Relaxed surfaces of Nb4SiC2 (P63/mmc)

Miller indices refer to the conventional cell with roughly a = 3.1 Å, c = 22.1 Å. A slab's termination, or an adsorbate's site, needn't be the most stable one. Unless it was free, the lattice is the bulk crystal's, which may come from another functional.

A (0001) slab (4 C, 8 Nb and 2 Si atoms), relaxed in r2SCAN:
14
Lattice="3.1803 0 0 -1.5902 2.7542 0 0 0 34.6896" pbc="T T F"
Nb 1.59 0.918 7.462
C 0 1.836 8.578
Nb 0 0 9.822
Si 1.59 0.918 11.746
Nb 0 0 13.668
C 0 1.836 14.887
Nb 1.59 0.918 16.07
Nb 0 1.836 18.62
C 1.59 0.918 19.803
Nb 0 0 21.021
Si 0 1.836 22.943
Nb 0 0 24.868
C 1.59 0.918 26.112
Nb 0 1.836 27.227

A (10-10) slab (16 C, 32 Nb and 8 Si atoms), relaxed in r2SCAN with the first 24 atoms held:
56
Lattice="3.1803 0 0 0 22.4525 0 0 0 27.6332" pbc="T T F"
Nb 1.59 1.271 11.98
Si 1.59 5.613 11.98
Nb 1.59 9.955 11.98
C 1.59 13.686 11.98
C 1.59 19.993 11.98
C 0 2.46 12.898
C 0 8.767 12.898
Nb 0 12.498 12.898
Si 0 16.839 12.898
Nb 0 21.181 12.898
Nb 1.59 3.679 13.817
Nb 1.59 7.548 13.817
Nb 1.59 14.905 13.817
Nb 1.59 18.774 13.817
Nb 0 1.271 14.735
Si 0 5.613 14.735
Nb 0 9.955 14.735
C 0 13.686 14.735
C 0 19.993 14.735
C 1.59 2.46 15.653
C 1.59 8.767 15.653
Nb 1.59 12.498 15.653
Si 1.59 16.839 15.653
Nb 1.59 21.181 15.653
Si 0 16.839 7.39
Nb 1.59 14.987 8.393
Nb 1.59 18.692 8.393
C 0 13.697 9.101
C 0 19.982 9.101
Nb 0 1.147 9.591
Nb 0 10.079 9.591
C 1.59 2.514 10.095
C 1.59 8.712 10.095
Nb 1.59 12.601 10.106
Si 1.59 16.839 10.133
Nb 1.59 21.078 10.106
Nb 0 3.642 11.098
Nb 0 7.584 11.098
Nb 0 14.948 11.078
Nb 0 18.73 11.078
Nb 0 14.869 16.535
Nb 0 18.81 16.535
Nb 0 3.722 16.555
Nb 0 7.504 16.555
Nb 1.59 1.375 17.527
Si 1.59 5.613 17.5
Nb 1.59 9.852 17.527
C 1.59 13.74 17.538
C 1.59 19.938 17.538
Nb 0 12.374 18.042
Nb 0 21.305 18.042
C 0 2.47 18.532
C 0 8.756 18.532
Nb 1.59 3.76 19.24
Nb 1.59 7.466 19.24
Si 0 5.613 20.243

A (10-11) slab (16 C, 32 Nb and 8 Si atoms), relaxed in r2SCAN with the first 28 atoms held:
56
Lattice="3.1803 0 0 1.5902 22.6208 0 0 0 28.9044" pbc="T T F"
C 3.18 7.807 11.875
Nb 1.59 2.645 12.166
Nb 3.18 11.51 12.329
C 1.59 19.062 12.33
Nb 1.59 6.485 12.637
Nb 3.18 0.144 12.785
Si 3.18 15.82 12.858
Si 3.18 4.454 13.313
Nb 3.18 20.129 13.386
Nb 1.59 13.788 13.533
C 1.59 1.212 13.84
Nb 3.18 8.763 13.842
Nb 1.59 17.628 14.004
C 3.18 12.466 14.296
C 1.59 7.472 14.608
Nb 3.18 2.31 14.9
Nb 1.59 11.175 15.063
C 3.18 18.726 15.064
Nb 3.18 6.15 15.371
Nb 3.18 22.43 15.518
Si 1.59 15.484 15.591
Si 1.59 4.118 16.047
Nb 1.59 19.794 16.12
Nb 3.18 13.453 16.267
C 3.18 0.876 16.574
Nb 1.59 8.428 16.576
Nb 3.18 17.293 16.738
C 1.59 12.131 17.03
Si 3.18 16.394 7.534
Nb 1.59 14.366 8.193
Nb 1.59 18.233 8.616
C 3.18 12.995 8.763
C 3.18 19.424 9.465
Nb 1.59 11.875 9.713
Si 1.59 16.141 10.043
Nb 1.59 0.312 10.398
Nb 1.59 20.367 10.608
Nb 3.18 14.163 10.804
C 3.18 1.617 11.061
Nb 3.18 17.906 11.266
Nb 1.59 9.2 11.399
C 1.59 12.846 11.578
C 3.18 7.092 17.326
Nb 3.18 10.738 17.505
Nb 1.59 2.032 17.638
C 1.59 18.321 17.844
Nb 1.59 5.775 18.101
Nb 1.59 22.192 18.297
Nb 3.18 19.626 18.506
Si 3.18 3.797 18.862
Nb 3.18 8.063 19.191
C 1.59 0.514 19.44
C 1.59 6.943 20.142
Nb 3.18 1.705 20.288
Nb 3.18 5.572 20.712
Si 1.59 3.544 21.37

A (20-21) slab (32 C, 64 Nb and 16 Si atoms), relaxed in r2SCAN with the first 64 atoms held:
112
Lattice="3.1803 0 0 1.5902 44.9893 0 0 0 29.6709" pbc="T T F"
C 1.59 13.267 11.779
Nb 1.59 43.271 11.779
Nb 3.18 29.607 11.861
C 3.18 2.005 12.008
C 1.59 19.562 12.165
Nb 3.18 36.95 12.312
C 3.18 8.301 12.394
Nb 1.59 23.286 12.393
Nb 3.18 40.812 12.548
Nb 3.18 12.025 12.622
Si 1.59 27.62 12.659
Si 3.18 16.358 12.888
Nb 1.59 31.953 12.925
Nb 1.59 3.166 12.999
Nb 1.59 7.028 13.236
Nb 3.18 20.692 13.154
C 1.59 35.677 13.153
C 3.18 24.416 13.382
C 1.59 41.972 13.539
Nb 1.59 14.371 13.686
Nb 3.18 0.707 13.768
C 3.18 30.711 13.768
Nb 1.59 18.233 13.923
Si 3.18 5.041 14.034
Nb 3.18 34.435 13.997
Nb 3.18 9.374 14.299
Si 3.18 38.768 14.263
Nb 1.59 25.576 14.373
C 3.18 13.098 14.528
Nb 3.18 43.102 14.529
Nb 1.59 29.438 14.61
C 1.59 1.837 14.757
C 3.18 19.393 14.914
C 1.59 8.132 15.143
Nb 3.18 23.117 15.142
Nb 1.59 36.781 15.061
Nb 1.59 40.643 15.297
Nb 1.59 11.856 15.371
Si 3.18 27.451 15.408
Si 1.59 16.19 15.637
Nb 3.18 2.997 15.748
Nb 3.18 31.784 15.674
Nb 1.59 20.523 15.903
C 3.18 35.508 15.902
Nb 3.18 6.859 15.985
C 1.59 24.247 16.131
C 3.18 41.804 16.288
Nb 3.18 14.202 16.435
Nb 1.59 0.538 16.517
C 1.59 30.542 16.518
Nb 3.18 18.064 16.672
Nb 1.59 34.266 16.746
Si 1.59 4.872 16.783
Nb 1.59 9.205 17.048
Si 1.59 38.6 17.012
Nb 3.18 25.408 17.122
C 1.59 12.93 17.277
Nb 1.59 42.933 17.278
Nb 3.18 29.269 17.359
C 3.18 1.668 17.506
C 1.59 19.225 17.663
Nb 3.18 36.613 17.81
C 3.18 7.963 17.892
Nb 1.59 22.949 17.891
Si 3.18 16.594 7.558
Nb 1.59 14.606 8.326
Nb 1.59 18.499 8.513
Si 3.18 39.128 8.922
C 3.18 13.269 8.968
C 3.18 19.744 9.282
Nb 1.59 37.148 9.671
Nb 1.59 40.991 9.926
Nb 1.59 12.202 9.975
Nb 3.18 23.303 10.001
Si 1.59 16.494 10.064
C 3.18 35.811 10.271
Nb 1.59 20.752 10.362
Nb 3.18 32.205 10.531
C 1.59 24.638 10.584
C 3.18 42.239 10.694
Nb 3.18 14.559 10.938
C 1.59 30.812 10.957
Nb 3.18 18.342 11.174
Nb 1.59 34.675 11.218
Nb 1.59 0.727 11.348
Si 1.59 38.954 11.467
Nb 3.18 25.703 11.655
Nb 1.59 9.656 11.828
Nb 3.18 11.574 17.843
Nb 3.18 40.517 18.016
Si 1.59 27.266 18.203
Nb 3.18 20.503 18.323
Nb 1.59 2.888 18.497
Nb 1.59 31.544 18.453
Nb 1.59 6.671 18.733
C 1.59 35.408 18.714
C 3.18 23.981 18.977
Nb 3.18 34.014 19.14
C 1.59 41.581 19.087
Nb 3.18 0.478 19.309
C 3.18 30.408 19.4
Si 3.18 4.736 19.607
Nb 3.18 9.028 19.696
Nb 1.59 25.229 19.745
Nb 3.18 42.917 19.67
Nb 1.59 29.071 20
C 1.59 1.486 20.389
C 1.59 7.961 20.703
Si 3.18 27.092 20.749
Nb 3.18 2.731 21.158
Nb 3.18 6.624 21.345
Si 1.59 4.636 22.112
